Relaxed structures from a DFT study of an adlayer of RuCp on Ru/Si-terminated CsCl-type RuSi(110)

They can include metastable forms and reference structures, such as a clean host or a free molecule. Learned potentials proposed many of the starting structures, and made any amorphous part.

A slab (C40H40Ru64Si56), relaxed in rev-vdW-DF2 with the first 56 atoms held:
200
Lattice="14.3579 0 0 -4.786 11.8446 0 0 0 27.5" pbc="T T F"
Si 3.59 0 6
Si 10.768 0 6
Ru 1.196 0.846 6
Ru 8.375 0.846 6
Si 5.982 1.692 6
Si 13.161 1.692 6
Ru 3.59 2.538 6
Ru 10.768 2.538 6
Si 1.196 3.384 6
Si 8.375 3.384 6
Ru -1.196 4.23 6
Ru 5.982 4.23 6
Si 3.59 5.076 6
Si 10.768 5.076 6
Ru 1.196 5.922 6
Ru 8.375 5.922 6
Si -1.196 6.768 6
Si 5.982 6.768 6
Ru 3.59 7.614 6
Ru 10.768 7.614 6
Si 1.197 8.46 6
Si 8.375 8.46 6
Ru -1.196 9.306 6
Ru 5.982 9.306 6
Si -3.59 10.152 6
Si 3.59 10.152 6
Ru 1.197 10.999 6
Ru 8.375 10.999 6
Si 0 0 8.072
Si 7.179 0 8.072
Ru 4.786 0.846 8.072
Ru 11.965 0.846 8.072
Si 2.393 1.692 8.072
Si 9.572 1.692 8.072
Ru 0 2.538 8.072
Ru 7.179 2.538 8.072
Si 4.786 3.384 8.072
Si 11.965 3.384 8.072
Ru 2.393 4.23 8.072
Ru 9.572 4.23 8.072
Si 0 5.076 8.072
Si 7.179 5.076 8.072
Ru -2.393 5.922 8.072
Ru 4.786 5.922 8.072
Si 2.393 6.768 8.072
Si 9.572 6.768 8.072
Ru 0 7.614 8.072
Ru 7.179 7.614 8.072
Si -2.393 8.46 8.072
Si 4.786 8.46 8.072
Ru 2.393 9.306 8.072
Ru 9.572 9.306 8.072
Si 0 10.152 8.072
Si 7.179 10.152 8.072
Ru -2.393 10.999 8.072
Ru 4.786 10.999 8.072
Ru 10.797 7.583 10.034
Ru 8.391 0.817 10.104
Ru 1.21 0.851 10.088
Ru 3.595 2.546 10.094
Ru 10.768 2.521 10.09
Ru -1.225 4.223 10.08
Ru 5.977 4.259 10.103
Ru 1.185 5.87 10.077
Ru 8.371 5.923 10.067
Si 5.97 6.802 10.145
Ru 3.563 7.616 10.095
Si 8.329 8.417 10.077
Ru -1.19 9.29 10.111
Ru 5.986 9.347 10.073
Si -3.549 10.152 10.144
Ru 1.18 10.981 10.105
Ru 8.369 11.046 10.059
Si 3.589 0.011 10.235
Si 10.789 0.024 10.175
Si 5.966 1.708 10.209
Si 13.168 1.706 10.182
Si 1.211 3.374 10.168
Si 8.369 3.368 10.156
Si 3.583 5.076 10.211
Si 10.785 5.092 10.172
Si -1.193 6.76 10.191
Si 1.196 8.443 10.176
Si 3.596 10.141 10.213
Ru 9.52 9.226 11.915
Ru 11.989 0.885 12.138
Ru -0.001 2.574 12.098
Ru 7.193 2.572 12.123
Ru 9.574 4.235 12.076
Ru -2.375 5.921 12.139
Ru 4.772 5.984 12.145
Ru 0.06 7.59 12.117
Ru 7.146 7.609 12.068
Ru -2.432 10.951 12.136
Ru 4.773 0.893 12.154
Si 11.978 3.415 12.219
Ru 2.417 4.248 12.198
Si 7.203 5.083 12.191
Ru 2.407 9.376 12.197
Si 7.231 10.188 12.204
Ru 4.795 10.981 12.182
Si 9.529 11.679 12.221
Si 9.556 1.684 12.302
Si -0.041 5.036 12.346
Si 9.532 6.74 12.349
Si -2.317 8.455 12.275
Si 0.028 10.177 12.32
Si 7.219 0.108 12.368
Si 2.279 1.647 12.427
Si 4.728 3.395 12.423
Si 2.552 6.95 12.478
Si 4.71 8.49 12.62
Ru 10.597 7.998 14.017
Ru 0.608 0.852 14.245
Ru 1.409 5.723 14.181
Ru 8.731 10.379 14.195
Ru 8.555 0.738 14.342
Ru 3.992 4.846 14.344
H 6.767 8.004 14.306
Ru 1.331 11.047 14.293
H 3.861 1.171 14.437
Ru 3.756 9.921 14.42
H -0.894 7.633 14.534
H 6.28 3.055 14.631
H 10.338 3.134 14.581
H 11.657 5.737 14.571
H -1.646 10.429 14.688
H -0.265 3.528 14.806
H 6.84 5.685 14.905
C 7.322 8.756 14.876
H 5.945 10.522 14.855
C 4.404 0.416 14.999
H 11.379 0.716 14.996
H 2.355 3.057 15.023
H 9.158 4.905 14.973
C -0.128 7.075 15.073
H 1.611 8.483 15.069
C 9.875 2.349 15.172
C 5.703 3.77 15.217
C 6.873 10.073 15.22
C -0.779 10.891 15.164
C 0.18 2.687 15.317
C 10.941 6.243 15.251
C 10.448 1.069 15.432
C 1.577 2.423 15.442
C 6.001 5.157 15.353
C 1.186 7.536 15.402
C 8.57 8.55 15.512
H -1.175 5.164 15.623
H 9.048 7.572 15.559
C 9.738 5.526 15.653
C -0.285 5.78 15.656
H 3.806 8.085 15.681
C 5.527 0.641 15.849
C 8.634 2.438 15.87
H 7.983 3.304 15.913
C -0.525 1.65 15.994
H 6.042 1.575 15.993
C 4.535 3.491 16.008
H 12.756 1.609 16.104
C 0.068 10.295 16.129
C 1.728 1.217 16.199
H 4.083 2.526 16.181
C 5.016 5.731 16.205
C 7.761 10.606 16.213
C 9.569 0.374 16.33
C 1.792 6.576 16.259
C 0.902 5.475 16.386
C 11.338 7.025 16.407
C 3.969 8.897 16.423
C 8.832 9.69 16.355
H 2.656 0.745 16.5
H 4.995 6.762 16.534
H -2.104 7.6 16.52
H -0.032 9.285 16.511
C 1.028 11.271 16.53
C 0.439 0.752 16.551
C 8.463 1.229 16.598
C 4.123 4.7 16.62
H 2.737 6.704 16.762
H 6.187 8.58 16.833
H 4.95 11.248 16.794
H 7.611 11.523 16.769
H 1.069 4.569 16.961
C 9.436 5.851 16.963
H 9.698 9.766 17.006
C 5.219 8.896 17.192
H -4.543 11.748 17.191
H 7.658 1.013 17.291
H 3.303 4.794 17.323
H 1.88 9.1 17.259
H 1.817 11.125 17.256
C 10.42 6.781 17.429
C 2.943 9.177 17.425
H 8.568 5.511 17.529
H 10.448 7.222 18.425
C 4.958 9.283 18.485
C 3.535 9.466 18.63
H 5.699 9.395 19.276
H 3.018 9.739 19.549

A slab (C40H40Ru64Si56), relaxed in rev-vdW-DF2 with the first 56 atoms held:
200
Lattice="14.3579 0 0 -4.786 11.8446 0 0 0 27.5" pbc="T T F"
Si 3.59 0 6
Si 10.768 0 6
Ru 1.196 0.846 6
Ru 8.375 0.846 6
Si 5.982 1.692 6
Si 13.161 1.692 6
Ru 3.59 2.538 6
Ru 10.768 2.538 6
Si 1.196 3.384 6
Si 8.375 3.384 6
Ru -1.196 4.23 6
Ru 5.982 4.23 6
Si 3.59 5.076 6
Si 10.768 5.076 6
Ru 1.196 5.922 6
Ru 8.375 5.922 6
Si -1.196 6.768 6
Si 5.982 6.768 6
Ru 3.59 7.614 6
Ru 10.768 7.614 6
Si 1.197 8.46 6
Si 8.375 8.46 6
Ru -1.196 9.306 6
Ru 5.982 9.306 6
Si -3.59 10.152 6
Si 3.59 10.152 6
Ru 1.197 10.999 6
Ru 8.375 10.999 6
Si 0 0 8.072
Si 7.179 0 8.072
Ru 4.786 0.846 8.072
Ru 11.965 0.846 8.072
Si 2.393 1.692 8.072
Si 9.572 1.692 8.072
Ru 0 2.538 8.072
Ru 7.179 2.538 8.072
Si 4.786 3.384 8.072
Si 11.965 3.384 8.072
Ru 2.393 4.23 8.072
Ru 9.572 4.23 8.072
Si 0 5.076 8.072
Si 7.179 5.076 8.072
Ru -2.393 5.922 8.072
Ru 4.786 5.922 8.072
Si 2.393 6.768 8.072
Si 9.572 6.768 8.072
Ru 0 7.614 8.072
Ru 7.179 7.614 8.072
Si -2.393 8.46 8.072
Si 4.786 8.46 8.072
Ru 2.393 9.306 8.072
Ru 9.572 9.306 8.072
Si 0 10.152 8.072
Si 7.179 10.152 8.072
Ru -2.393 10.999 8.072
Ru 4.786 10.999 8.072
Ru 1.151 5.869 10.048
Ru 8.379 5.957 10.048
Ru 3.576 7.601 10.023
Ru 6.017 9.355 10.043
Ru 8.405 0.823 10.097
Ru 1.229 0.866 10.059
Ru 10.777 2.547 10.095
Ru 3.618 2.557 10.095
Ru -1.189 4.176 10.142
Ru 5.976 4.3 10.092
Si 5.956 6.818 10.141
Ru 10.809 7.605 10.06
Si 8.357 8.441 10.114
Ru -1.167 9.305 10.125
Ru 1.201 11.016 10.124
Ru 8.405 11.008 10.105
Si 3.621 0.035 10.181
Si 10.774 0.016 10.18
Si 5.954 1.695 10.207
Si 13.154 1.664 10.21
Si 1.193 3.351 10.188
Si 8.363 3.372 10.151
Si 3.578 5.107 10.211
Si 10.738 5.069 10.181
Si -1.202 6.758 10.207
Si 1.196 8.399 10.185
Si -3.564 10.145 10.152
Si 3.611 10.11 10.195
Ru 9.597 9.234 12.047
Ru 7.16 2.565 12.079
Ru 9.469 4.241 12.103
Ru 2.395 4.278 12.143
Ru 11.901 5.88 12.111
Ru 0.043 7.566 12.134
Ru 7.126 7.621 12.062
Ru 2.434 9.278 12.141
Ru -2.44 11.027 12.107
Ru 11.9 0.831 12.161
Ru 4.719 0.926 12.229
Ru 0.018 2.433 12.151
Si 12.007 3.375 12.246
Si -0.008 5.026 12.238
Si 7.157 5.101 12.217
Ru 4.744 6.039 12.159
Si 9.498 6.713 12.188
Si -0.082 10.102 12.242
Ru 4.785 10.92 12.154
Si 7.313 0.088 12.304
Si 2.387 1.68 12.315
Si -2.364 8.441 12.308
Si 7.215 10.151 12.277
Si 9.397 11.714 12.32
Si 9.473 1.593 12.464
Si 4.724 3.5 12.465
Si 2.534 6.895 12.756
Si 4.634 8.486 12.784
H 4.319 1.457 13.973
Ru 1.256 10.921 13.957
Ru 10.667 2.861 14.111
Ru 1.088 0.479 14.223
Ru 1.111 5.744 14.224
Ru -3.209 9.696 14.199
H -0.18 3.161 14.262
H 6.557 8.276 14.33
Ru 8.672 10.362 14.298
Ru 3.78 5 14.404
H -1.552 6.981 14.371
Ru 3.486 9.951 14.506
C 5.022 0.761 14.583
H 6.895 1.959 14.674
H 2.413 3.062 14.85
H 6.401 3.815 14.779
C 0.295 2.398 14.875
C -0.818 6.533 15.031
C 7.147 8.916 14.986
H 5.972 10.821 15.024
H -1.494 4.422 15.058
C 6.211 1.299 15.2
C 1.679 2.365 15.245
H 8.22 3.954 15.34
H 8.586 1.213 15.404
C 5.608 4.24 15.38
C -0.782 5.166 15.405
H 8.893 7.608 15.448
C 6.823 10.256 15.389
H -1.337 11.284 15.438
H 12.929 1.167 15.478
H 6.211 6.384 15.491
H 0.473 8.265 15.545
H -1.489 9.069 15.458
C -0.376 1.375 15.594
C 9.306 1.99 15.639
C 9.124 3.415 15.595
H 2.651 7.562 15.552
C 8.371 8.55 15.59
C -0.382 11.779 15.591
C 5.492 5.609 15.74
H 11.139 6.959 15.657
C 0.26 7.211 15.663
H 4.276 2.483 15.849
C 4.47 3.542 15.911
C 10.358 4.021 15.984
C 3.023 8.492 15.956
C 10.641 1.733 16.063
H 10.543 5.087 16.074
H 5.234 8.105 16.059
C -2.408 9.031 16.083
H 11.051 0.744 16.211
C 4.409 8.785 16.205
C 1.843 1.383 16.253
C 11.297 2.977 16.284
C 0.316 4.991 16.291
C 0.595 0.726 16.432
C -3.016 7.735 16.391
C 2.267 9.643 16.36
C 8.772 9.63 16.448
H 1.189 9.739 16.433
C 7.796 10.654 16.352
C 4.296 5.747 16.511
C 0.95 6.256 16.466
C 6.144 1.049 16.585
C 3.675 4.476 16.621
H 12.302 3.114 16.672
C 5.057 0.196 16.829
H 2.761 1.153 16.782
H 0.598 4.066 16.786
C 4.489 10.073 16.785
C 3.197 10.608 16.854
H 7.804 11.574 16.928
H 3.95 6.65 16.992
H 1.777 6.461 17.136
H 9.651 9.643 17.084
H -4.358 11.756 17.127
H 2.767 4.249 17.17
H 5.373 10.567 17.164
H 6.82 1.463 17.333
H 2.956 11.574 17.267
C -2.345 9.734 17.367
H -1.916 10.718 17.524
C 11.024 7.696 17.726
H 0.006 11.618 17.797
H 10.52 6.879 18.243
C -2.899 8.934 18.337
H -3.009 9.189 19.391

A slab (C50H50Ru66Si56), relaxed in rev-vdW-DF2 with the first 56 atoms held:
222
Lattice="14.3579 0 0 -4.786 11.8446 0 0 0 27.5" pbc="T T F"
Si 3.59 0 6
Si 10.768 0 6
Ru 1.196 0.846 6
Ru 8.375 0.846 6
Si 5.982 1.692 6
Si 13.161 1.692 6
Ru 3.59 2.538 6
Ru 10.768 2.538 6
Si 1.196 3.384 6
Si 8.375 3.384 6
Ru -1.196 4.23 6
Ru 5.982 4.23 6
Si 3.59 5.076 6
Si 10.768 5.076 6
Ru 1.196 5.922 6
Ru 8.375 5.922 6
Si -1.196 6.768 6
Si 5.982 6.768 6
Ru 3.59 7.614 6
Ru 10.768 7.614 6
Si 1.197 8.46 6
Si 8.375 8.46 6
Ru -1.196 9.306 6
Ru 5.982 9.306 6
Si -3.59 10.152 6
Si 3.59 10.152 6
Ru 1.197 10.999 6
Ru 8.375 10.999 6
Si 0 0 8.072
Si 7.179 0 8.072
Ru 4.786 0.846 8.072
Ru 11.965 0.846 8.072
Si 2.393 1.692 8.072
Si 9.572 1.692 8.072
Ru 0 2.538 8.072
Ru 7.179 2.538 8.072
Si 4.786 3.384 8.072
Si 11.965 3.384 8.072
Ru 2.393 4.23 8.072
Ru 9.572 4.23 8.072
Si 0 5.076 8.072
Si 7.179 5.076 8.072
Ru -2.393 5.922 8.072
Ru 4.786 5.922 8.072
Si 2.393 6.768 8.072
Si 9.572 6.768 8.072
Ru 0 7.614 8.072
Ru 7.179 7.614 8.072
Si -2.393 8.46 8.072
Si 4.786 8.46 8.072
Ru 2.393 9.306 8.072
Ru 9.572 9.306 8.072
Si 0 10.152 8.072
Si 7.179 10.152 8.072
Ru -2.393 10.999 8.072
Ru 4.786 10.999 8.072
Ru 3.577 2.545 10.027
Ru 6.034 4.253 10.045
Si 3.592 0.012 10.133
Ru 1.189 0.838 10.101
Ru 8.402 0.832 10.081
Ru 10.76 2.538 10.062
Ru -1.182 4.291 10.065
Si 3.637 5.051 10.13
Ru 1.234 5.919 10.086
Ru 8.411 5.917 10.097
Ru 3.608 7.605 10.062
Ru 10.798 7.61 10.137
Ru -1.189 9.341 10.115
Ru 5.995 9.328 10.073
Ru 1.218 10.995 10.093
Ru 8.393 10.978 10.105
Si 10.774 0.001 10.168
Si 5.927 1.716 10.175
Si 13.118 1.737 10.199
Si 1.153 3.357 10.173
Si 8.357 3.35 10.152
Si 10.766 5.043 10.19
Si -1.195 6.783 10.15
Si 5.973 6.783 10.206
Si 1.17 8.443 10.156
Si 8.351 8.438 10.165
Si -3.588 10.133 10.235
Si 3.609 10.121 10.178
Ru 4.692 0.869 12.084
Ru 11.929 0.862 12.098
Ru 7.114 2.493 12.081
Ru -0.075 2.567 12.125
Ru 2.406 4.207 12.061
Ru 9.555 4.207 12.131
Ru 4.754 5.837 12.098
Ru -0.065 7.6 12.098
Ru 7.163 7.622 12.113
Ru 2.403 9.265 12.099
Ru 4.729 10.946 12.142
Si 9.499 1.643 12.248
Si 7.129 5.031 12.247
Ru 11.924 5.846 12.198
Si 2.437 6.82 12.16
Ru 9.553 9.316 12.186
Ru -2.411 11.047 12.184
Si 2.209 11.809 12.246
Si 14.324 0.033 12.269
Si -0.038 5.064 12.287
Si 7.158 10.15 12.295
Si 2.355 1.722 12.352
Si 9.606 6.841 12.38
Si -2.417 8.527 12.379
Si -0.019 10.182 12.362
Si 4.75 8.472 12.547
Si 4.698 3.296 12.741
Si 11.824 3.313 12.688
H 2.211 3.953 13.774
Ru 1.613 5.672 14.128
H 10.55 0.212 14.176
Ru 8.19 0.601 14.211
Ru 1.108 0.836 14.22
H 7.923 3.449 14.167
Ru 8.414 5.793 14.171
H 0.494 8.367 14.184
Ru 8.462 11.016 14.223
Ru 10.93 4.945 14.301
Ru 1.445 10.649 14.261
Ru -3.371 9.935 14.355
Ru 3.723 9.906 14.435
H 5.576 6.607 14.455
H -2.775 7.106 14.534
Ru 3.624 4.022 14.728
C 0.798 7.527 14.815
C 8.07 2.631 14.854
H 10.303 2.574 14.884
H 5.996 9.478 14.93
C 6.503 11.677 14.863
H 0.413 3.596 14.996
C 6.43 6.29 15.05
H 2.992 7.937 15.042
C 2.409 2.541 15.108
H 6.139 4.103 15.108
H -1.046 6.288 15.107
C 9.362 2.163 15.247
C -2.883 7.992 15.168
C 0.997 2.753 15.345
C 2.126 7.345 15.324
H -0.815 8.828 15.319
C 6.595 10.318 15.289
H 12.42 1.664 15.424
H 6.008 1.961 15.417
C 6.738 4.955 15.412
C -0.011 6.476 15.358
C 7.082 1.878 15.546
H 9.302 8.045 15.513
H 7.454 8.201 15.468
H -0.293 10.827 15.498
C 12.258 0.601 15.56
H 3.665 0.755 15.568
C 2.707 1.245 15.639
C 7.413 7.138 15.626
C -1.846 8.87 15.606
C 10.264 8.448 15.747
H -1.561 4.268 15.795
C 9.173 1.148 16.214
C 0.539 1.778 16.247
C 7.888 4.968 16.249
C 11.848 4.525 16.299
C 0.787 5.738 16.279
C 2.107 6.263 16.252
H 4.54 7.342 16.261
C 7.595 10.252 16.284
C 0.467 10.856 16.319
C 1.577 0.825 16.421
C 7.778 0.947 16.383
C 8.299 6.322 16.391
C 8.143 11.55 16.446
C -2.39 9.803 16.506
H 4.852 3.067 16.609
C -3.785 9.56 16.583
H 9.942 0.582 16.724
H 8.366 4.127 16.743
H 2.811 9.428 16.67
C 3.913 9.494 16.67
H -0.407 1.83 16.77
C 4.671 8.249 16.838
H 0.739 8.642 16.821
H 11.21 2.43 16.907
H 0.466 4.889 16.877
H 2.944 5.937 16.864
H -2.133 6.696 16.915
H 7.873 9.384 16.869
H 7.307 0.231 17.039
C 4.188 3.869 16.976
H 9.155 6.632 16.983
H -1.818 10.551 17.044
H 1.549 0.013 17.13
H 4.914 1.141 17.065
C 11.235 3.485 17.136
C 11.774 5.736 17.134
C 0.681 9.668 17.157
H 9.883 10.086 17.226
H 8.892 11.801 17.184
C 5.119 0.099 17.283
H 5.711 5.511 17.388
H 2.403 2.644 17.68
C 4.807 4.995 17.678
C 4.416 10.359 17.746
C 3.055 3.493 17.829
C 5.562 8.388 17.873
H 3.987 11.303 18.057
H 6.255 7.626 18.23
C 10.74 4.049 18.284
C 11.076 5.452 18.282
C 5.39 9.696 18.449
C 0.778 10.047 18.475
C 0.551 11.465 18.555
C 4.048 5.314 18.782
C 2.958 4.378 18.875
H 10.212 3.523 19.079
H 10.845 6.161 19.077
H 0.983 9.381 19.312
H 5.907 10.074 19.331
H 5.34 0.221 19.464
H 4.235 6.145 19.46
H 2.194 4.369 19.651

A slab (C50H50Ru66Si56), relaxed in rev-vdW-DF2 with the first 56 atoms held:
222
Lattice="14.3579 0 0 -4.786 11.8446 0 0 0 27.5" pbc="T T F"
Si 3.59 0 6
Si 10.768 0 6
Ru 1.196 0.846 6
Ru 8.375 0.846 6
Si 5.982 1.692 6
Si 13.161 1.692 6
Ru 3.59 2.538 6
Ru 10.768 2.538 6
Si 1.196 3.384 6
Si 8.375 3.384 6
Ru -1.196 4.23 6
Ru 5.982 4.23 6
Si 3.59 5.076 6
Si 10.768 5.076 6
Ru 1.196 5.922 6
Ru 8.375 5.922 6
Si -1.196 6.768 6
Si 5.982 6.768 6
Ru 3.59 7.614 6
Ru 10.768 7.614 6
Si 1.197 8.46 6
Si 8.375 8.46 6
Ru -1.196 9.306 6
Ru 5.982 9.306 6
Si -3.59 10.152 6
Si 3.59 10.152 6
Ru 1.197 10.999 6
Ru 8.375 10.999 6
Si 0 0 8.072
Si 7.179 0 8.072
Ru 4.786 0.846 8.072
Ru 11.965 0.846 8.072
Si 2.393 1.692 8.072
Si 9.572 1.692 8.072
Ru 0 2.538 8.072
Ru 7.179 2.538 8.072
Si 4.786 3.384 8.072
Si 11.965 3.384 8.072
Ru 2.393 4.23 8.072
Ru 9.572 4.23 8.072
Si 0 5.076 8.072
Si 7.179 5.076 8.072
Ru -2.393 5.922 8.072
Ru 4.786 5.922 8.072
Si 2.393 6.768 8.072
Si 9.572 6.768 8.072
Ru 0 7.614 8.072
Ru 7.179 7.614 8.072
Si -2.393 8.46 8.072
Si 4.786 8.46 8.072
Ru 2.393 9.306 8.072
Ru 9.572 9.306 8.072
Si 0 10.152 8.072
Si 7.179 10.152 8.072
Ru -2.393 10.999 8.072
Ru 4.786 10.999 8.072
Ru 3.578 2.545 10.026
Ru 6.034 4.251 10.045
Si 3.585 0.005 10.132
Ru 1.191 0.835 10.102
Ru 8.402 0.831 10.081
Ru 10.76 2.537 10.062
Ru -1.182 4.288 10.065
Si 3.631 5.047 10.129
Ru 1.234 5.917 10.085
Ru 8.412 5.916 10.099
Ru 3.608 7.604 10.063
Ru 10.799 7.609 10.136
Ru -1.187 9.338 10.114
Ru 5.994 9.328 10.073
Ru 1.219 10.994 10.092
Ru 8.392 10.979 10.105
Si 5.921 1.708 10.174
Si 13.111 1.73 10.201
Si 8.352 3.343 10.152
Si 1.147 3.351 10.174
Si 10.759 5.035 10.191
Si -1.202 6.777 10.15
Si 5.967 6.778 10.204
Si 1.163 8.435 10.157
Si 8.344 8.434 10.165
Si -3.594 10.126 10.235
Si 3.602 10.115 10.179
Si 5.982 11.841 10.169
Ru 4.679 0.858 12.082
Ru 11.917 0.853 12.101
Ru 7.101 2.479 12.081
Ru -0.083 2.554 12.126
Ru 2.397 4.197 12.059
Ru 9.539 4.194 12.133
Ru 4.744 5.829 12.095
Ru -0.077 7.586 12.099
Ru 7.151 7.613 12.112
Ru 2.389 9.252 12.1
Ru 4.716 10.935 12.143
Si 7.115 5.017 12.245
Ru 11.907 5.832 12.196
Si 2.426 6.804 12.165
Ru 9.541 9.305 12.183
Ru -2.421 11.029 12.185
Si 14.312 0.019 12.269
Si 9.484 1.629 12.253
Si 2.34 1.707 12.348
Si -0.058 5.049 12.286
Si 7.146 10.139 12.295
Si 2.191 11.794 12.252
Si 9.583 6.824 12.375
Si -2.429 8.511 12.38
Si -0.034 10.168 12.367
Si 4.735 8.458 12.547
Si 4.684 3.284 12.735
Si 11.805 3.3 12.695
H 2.195 3.927 13.773
Ru 1.587 5.643 14.127
H 10.553 0.233 14.183
Ru 8.173 0.576 14.215
Ru 1.104 0.809 14.218
H 7.899 3.42 14.176
Ru 8.388 5.774 14.171
H 0.467 8.341 14.191
Ru 8.451 10.997 14.223
Ru 10.906 4.926 14.305
Ru 1.429 10.622 14.265
H 5.535 6.553 14.446
Ru -3.381 9.908 14.358
Ru 3.711 9.884 14.436
H -2.825 7.071 14.509
Ru 3.61 4.002 14.724
C 0.772 7.495 14.815
C 8.044 2.603 14.864
H 10.276 2.553 14.9
H 5.964 9.49 14.917
C 6.501 11.684 14.867
H 0.405 3.555 15.031
C 6.393 6.25 15.043
H 2.963 7.909 15.049
C 2.409 2.511 15.102
H 6.129 4.061 15.109
H -1.074 6.258 15.104
C -2.931 7.95 15.154
C 9.336 2.139 15.259
C 2.099 7.312 15.326
H -0.851 8.752 15.342
C 6.572 10.32 15.283
H 12.448 1.649 15.441
H 5.982 1.922 15.418
C 1 2.712 15.364
C 6.718 4.92 15.41
C -0.038 6.444 15.357
H 3.684 0.728 15.512
H 9.25 8.038 15.472
H 7.385 8.177 15.459
H -0.332 10.765 15.511
C 12.267 0.588 15.57
C 2.725 1.211 15.613
C 7.056 1.845 15.55
C 7.363 7.114 15.617
C -1.885 8.805 15.615
C 10.216 8.419 15.724
H -1.585 4.237 15.791
C 9.147 1.119 16.221
C 7.868 4.951 16.249
C 0.565 1.725 16.264
C 11.823 4.484 16.297
C 0.758 5.705 16.277
C 2.079 6.228 16.252
H 4.517 7.315 16.259
C 7.572 10.231 16.277
C 0.433 10.803 16.324
C 1.61 0.776 16.411
C 7.753 0.912 16.385
C 8.258 6.313 16.388
C 8.139 11.52 16.448
C -2.423 9.73 16.526
H 4.855 3.046 16.604
C -3.822 9.511 16.582
H 9.918 0.552 16.73
H 8.356 4.118 16.745
H 2.791 9.4 16.669
C 3.892 9.466 16.67
H -0.371 1.767 16.805
C 4.65 8.222 16.836
H 0.721 8.591 16.824
H 11.211 2.381 16.909
H 0.436 4.855 16.874
H 2.914 5.9 16.865
H -2.183 6.659 16.909
H 7.836 9.354 16.855
H 7.28 0.191 17.036
C 4.182 3.839 16.973
H 9.107 6.638 16.981
H 4.873 1.086 17.075
C 11.223 3.438 17.137
C 11.734 5.695 17.13
H -1.841 10.456 17.084
H -3.188 11.803 17.113
C 0.662 9.617 17.161
H 9.85 10.039 17.228
H 8.895 11.753 17.185
C 5.088 0.046 17.29
H 5.681 5.502 17.384
H 2.419 2.584 17.68
C 4.785 4.973 17.674
C 4.393 10.329 17.748
C 3.056 3.446 17.827
C 5.539 8.358 17.874
H 3.963 11.273 18.061
H 6.23 7.596 18.233
C 10.724 3.997 18.285
C 11.04 5.404 18.279
C 5.366 9.666 18.451
C 0.768 9.995 18.477
C 0.535 11.412 18.56
C 4.022 5.281 18.779
C 2.947 4.329 18.873
H 10.203 3.465 19.081
H 10.802 6.111 19.074
H 0.982 9.331 19.313
H 5.881 10.041 19.336
H 5.329 0.168 19.469
H 4.197 6.115 19.457
H 2.184 4.307 19.651
